Relaxed structures from a DFT study of gaseous TiCl4(SMe2); name: tetrachloro(dimethyl sulfide)titanium

They can include metastable forms and fragments. An ion may have rearranged or come apart. Learned potentials proposed many of the starting structures.

The neutral form of TiCl4(SMe2) (2 C, 4 Cl, 6 H, 1 S and 1 Ti atoms, singlet), relaxed in ωB97X-D3(BJ):
14
pbc="F F F"
Ti 0.7 -1.921 0.014
Cl 1.474 -3.881 0.612
Cl 2.402 -1.297 -1.235
Cl 0.556 -1.024 2.015
Cl -1.178 -2.608 -0.909
C 0.852 1.646 -0.195
S -0.223 0.375 -0.856
C -1.723 0.712 0.064
H 1.841 1.503 -0.648
H 0.461 2.635 -0.472
H 0.928 1.552 0.897
H -2.108 1.703 -0.214
H -1.528 0.661 1.144
H -2.454 -0.057 -0.216

The cation of TiCl4(SMe2) (2 C, 4 Cl, 6 H, 1 S and 1 Ti atoms, charge +1, doublet), relaxed in ωB97X-D3(BJ):
14
pbc="F F F"
Ti 1.417 -2.604 -0.478
Cl 0.567 -4.4 -1.238
Cl -0.029 -1.607 0.885
Cl 1.767 -1.193 -2.077
Cl 3.222 -2.995 0.58
C 0.557 1.695 -0.022
S -0.803 0.741 -0.642
C -2.096 1.114 0.513
H 1.438 1.452 -0.63
H 0.302 2.762 -0.13
H 0.728 1.454 1.037
H -2.368 2.176 0.392
H -1.746 0.932 1.54
H -2.956 0.475 0.272

The anion of TiCl4(SMe2) (2 C, 4 Cl, 6 H, 1 S and 1 Ti atoms, charge -1, doublet), relaxed in ωB97X-D3(BJ):
14
pbc="F F F"
Ti 0.718 -1.932 0.019
Cl 1.626 -3.977 0.597
Cl 2.503 -1.227 -1.28
Cl 0.477 -0.976 2.122
Cl -1.351 -2.635 -0.754
C 0.847 1.643 -0.195
S -0.223 0.392 -0.904
C -1.727 0.731 0.012
H 1.839 1.498 -0.643
H 0.471 2.65 -0.433
H 0.916 1.495 0.892
H -2.105 1.735 -0.232
H -1.533 0.633 1.089
H -2.458 -0.03 -0.291

The neutral form of TiCl3(SMe2) (2 C, 3 Cl, 6 H, 1 S and 1 Ti atoms, doublet), relaxed in ωB97X-D3(BJ):
13
pbc="F F F"
Ti -1.391 0.827 1.277
Cl -0.409 2.635 0.421
Cl -3.431 0.168 0.642
Cl -0.776 0.154 3.331
C -0.27 -0.394 -1.664
S -0.12 -0.878 0.058
C 1.588 -0.457 0.42
H 0.028 0.654 -1.792
H -1.329 -0.512 -1.933
H 0.345 -1.057 -2.287
H 2.257 -1.123 -0.141
H 1.727 -0.611 1.498
H 1.782 0.595 0.17

The cation of TiCl3(SMe2) (2 C, 3 Cl, 6 H, 1 S and 1 Ti atoms, charge +1, singlet), relaxed in ωB97X-D3(BJ):
13
pbc="F F F"
Ti -1.377 0.657 1.285
Cl -0.667 2.562 0.644
Cl -3.337 0.161 0.632
Cl -0.86 0.124 3.275
C -0.275 -0.36 -1.675
S -0.054 -0.907 0.027
C 1.637 -0.412 0.401
H -0.025 0.704 -1.78
H -1.324 -0.543 -1.943
H 0.377 -0.979 -2.308
H 2.305 -1.025 -0.22
H 1.816 -0.638 1.461
H 1.786 0.657 0.2

The anion of TiCl3(SMe2) (2 C, 3 Cl, 6 H, 1 S and 1 Ti atoms, charge -1, triplet), relaxed in ωB97X-D3(BJ):
13
pbc="F F F"
Ti -1.404 0.784 1.313
Cl -0.3 2.687 0.345
Cl -3.541 0.241 0.384
Cl -0.683 0.155 3.507
C -0.287 -0.419 -1.626
S -0.1 -0.973 0.073
C 1.593 -0.466 0.403
H -0.057 0.655 -1.688
H -1.344 -0.57 -1.884
H 0.355 -1.002 -2.304
H 2.304 -1.05 -0.202
H 1.767 -0.651 1.472
H 1.697 0.611 0.208
